Relaxed surfaces of AlBVO4 (Imma)

Miller indices refer to the conventional cell with roughly a = 5.4 Å, b = 5.4 Å, c = 7.7 Å. A slab's termination, or an adsorbate's site, needn't be the most stable one. Unless it was free, the lattice is the bulk crystal's, which may come from another functional.

A (121) slab (20 Al, 20 B, 80 O and 20 V atoms, net moment 1.4 μB), relaxed in r2SCAN with the first 50 atoms held:
140
Lattice="9.5596 0 0 -2.9874 10.461 0 0 0 25.8306" pbc="T T F"
B 7.132 4.748 10.916
B 5.639 9.978 10.916
O 0.897 4.365 11.135
O -0.597 9.595 11.135
O 1.656 1.523 11.23
O 5.749 4.319 11.161
O 0.162 6.754 11.23
O 4.255 9.55 11.161
O 6.436 1.553 11.282
O 4.942 6.784 11.282
Al 2.39 3.223 11.788
Al 0.896 8.453 11.788
O 3.124 4.923 12.347
O 7.904 4.893 12.294
O 6.41 10.123 12.294
O 1.63 10.153 12.347
O 3.883 2.081 12.441
O 8.59 2.127 12.415
O 2.389 7.312 12.441
O 7.097 7.357 12.415
B 7.207 1.698 12.66
B 5.713 6.929 12.66
Al 0.747 1.252 12.915
V 0 3.868 12.915
V 4.78 3.868 12.915
Al -0.747 6.483 12.915
V -1.494 9.098 12.915
V 3.286 9.098 12.915
B 3.846 0.806 13.17
B 2.353 6.037 13.17
O 2.463 0.378 13.415
O 7.17 0.423 13.389
O 0.969 5.608 13.415
O 5.676 5.654 13.389
O 1.656 2.842 13.536
O 6.436 2.812 13.484
O 4.942 8.043 13.484
O 0.162 8.073 13.536
Al 7.17 4.512 14.042
Al 5.676 9.743 14.042
O 4.618 0.951 14.548
O 3.124 6.182 14.548
O -0.162 0.981 14.601
O -1.656 6.212 14.601
O -0.897 3.37 14.695
O 3.81 3.416 14.669
O -2.39 8.601 14.695
O 2.317 8.647 14.669
B 2.427 2.987 14.914
B 0.933 8.218 14.914
Al 2.149 0.542 7.447
O 0.652 10.043 7.387
O 2.832 2.202 7.466
O 2.391 4.575 7.46
O 1.34 7.727 7.467
B 2.053 3.343 7.799
B 0.49 8.696 7.782
O 7.062 4.755 7.91
O 6.437 7.493 7.937
O 5.322 9.957 7.864
O 7.988 2.297 8.038
V 2.616 6.413 8.042
V 4.591 1.32 8.193
V -0.119 1.164 8.287
Al -2.596 9.13 8.277
O 0.756 3.013 8.351
V -1.474 6.51 8.37
O -0.785 8.404 8.368
Al -0.895 3.953 8.511
B 5.847 4.424 8.485
B 4.189 9.572 8.51
O 5.604 3.07 8.775
O 3.994 8.223 8.817
O 4.902 5.424 8.925
O 6.299 0.195 8.959
O 0.076 5.41 9.117
O 1.601 0.332 9.165
Al 5.635 7.093 9.486
Al 7.125 1.905 9.572
O 2.298 6.056 10.016
O 3.809 0.83 10.052
O 8.656 0.795 10.131
O 7.164 6.019 10.147
O 6.344 8.895 10.081
O 3.229 3.586 10.247
O 7.848 3.625 10.162
B 0.862 5.603 10.332
O 1.737 8.819 10.26
B 2.385 0.421 10.4
V 0.006 2.583 10.639
Al 3.936 5.175 10.621
V -1.507 7.838 10.603
V 4.788 2.556 10.654
V 3.283 7.782 10.691
Al 2.43 10.408 10.666
V 3.289 10.414 15.14
Al 5.623 2.56 15.21
V -0.006 5.152 15.191
V 4.772 5.179 15.177
Al 4.142 7.788 15.164
V -1.481 10.358 15.228
B 7.174 7.315 15.431
B 8.698 2.132 15.499
O 6.331 4.149 15.583
O 4.835 9.377 15.571
O 2.395 1.716 15.684
O 1.711 4.11 15.668
O 0.903 6.94 15.7
O 0.228 9.302 15.75
O 7.262 1.679 15.815
O 5.751 6.905 15.779
Al 3.925 0.643 16.345
Al 2.435 5.83 16.259
O -0.076 2.325 16.713
O -1.601 7.403 16.666
O 4.658 2.311 16.906
O 3.261 7.541 16.871
O 2.578 9.973 17.014
O 3.956 4.665 17.056
B 3.712 3.312 17.346
Al 0.895 3.782 17.32
B 2.383 8.624 17.321
V 1.474 1.225 17.461
O -0.756 4.722 17.479
V 0.119 6.572 17.543
O -2.203 9.792 17.463
V 4.969 6.415 17.637
Al -0.391 9.066 17.554
V 6.943 1.322 17.788
O 1.571 5.438 17.793
O 3.122 0.242 17.893
O 2.497 2.98 17.921
B 7.507 4.392 18.031
O 1.25 8.24 17.966
B 6.082 9.5 18.049
O 8.22 0.008 18.364
O 7.169 3.16 18.371
O 6.727 5.533 18.365
Al 7.41 7.193 18.383
O 5.92 8.153 18.444

A (011) slab (12 Al, 12 B, 48 O and 12 V atoms), relaxed in r2SCAN:
84
Lattice="5.6048 0 0 0 9.3244 0 0 0 27.5" pbc="T T F"
V 0 9.258 7.391
O 1.595 8.221 7.681
O 4.01 8.221 7.681
B 2.802 7.573 7.865
B 0 3.256 8.24
O 0 1.766 8.31
O 1.202 3.892 8.291
O 4.402 3.892 8.291
O 2.802 6.242 8.313
O 2.802 1.406 8.543
O 0 6.244 8.584
Al 1.413 5.483 9.323
Al 4.192 5.483 9.323
V 0 7.954 9.315
V 2.802 3.198 9.406
Al 1.378 0.966 9.554
Al 4.227 0.966 9.554
O 2.802 0.001 10.503
O 0 4.663 10.524
O 2.802 4.918 10.546
O 1.568 7.256 10.458
O 4.037 7.256 10.458
O 0 0.247 10.65
O 1.208 2.541 10.562
O 4.397 2.541 10.562
B 0 3.269 11.048
B 2.802 7.908 10.97
V 2.802 1.761 11.625
V 0 6.43 11.563
B 2.802 4.991 12.134
B 0 0.304 12.23
O 0 3.298 12.613
O 1.593 5.676 12.606
O 4.012 5.676 12.606
O 2.802 7.949 12.589
O 1.214 1.004 12.677
O 4.391 1.004 12.677
O 2.802 3.486 12.686
O 0 8.154 12.713
Al 1.401 2.653 13.75
Al 4.204 2.653 13.75
V 0 5.008 13.725
Al 1.401 7.315 13.75
Al 4.204 7.315 13.75
V 2.802 0.297 13.775
O 0 1.82 14.814
O 1.588 4.302 14.823
O 4.016 4.302 14.823
O 2.802 6.476 14.786
O 2.802 2.007 14.886
O 0 6.682 14.911
O 1.209 8.954 14.894
O 4.395 8.954 14.894
B 2.802 5.002 15.27
B 0 0.315 15.366
V 0 3.544 15.875
V 2.802 8.2 15.937
B 2.802 2.037 16.451
B 0 6.722 16.53
O 2.802 5.058 16.85
O 1.594 2.764 16.938
O 4.01 2.764 16.938
O 0 0.388 16.953
O 2.802 0.642 16.976
O 0 5.305 16.997
O 1.234 7.374 17.042
O 4.37 7.374 17.042
Al 1.424 4.34 17.946
Al 4.18 4.34 17.946
V 0 2.108 18.094
V 2.802 6.675 18.186
Al 1.39 9.147 18.177
Al 4.215 9.147 18.177
O 2.802 8.386 18.916
O 0 3.9 18.956
O 1.6 1.414 19.209
O 4.005 1.414 19.209
O 2.802 3.54 19.189
O 0 8.388 19.187
B 2.802 2.05 19.26
B 0 7.057 19.634
O 1.207 6.409 19.818
O 4.398 6.409 19.818
V 2.802 5.372 20.111
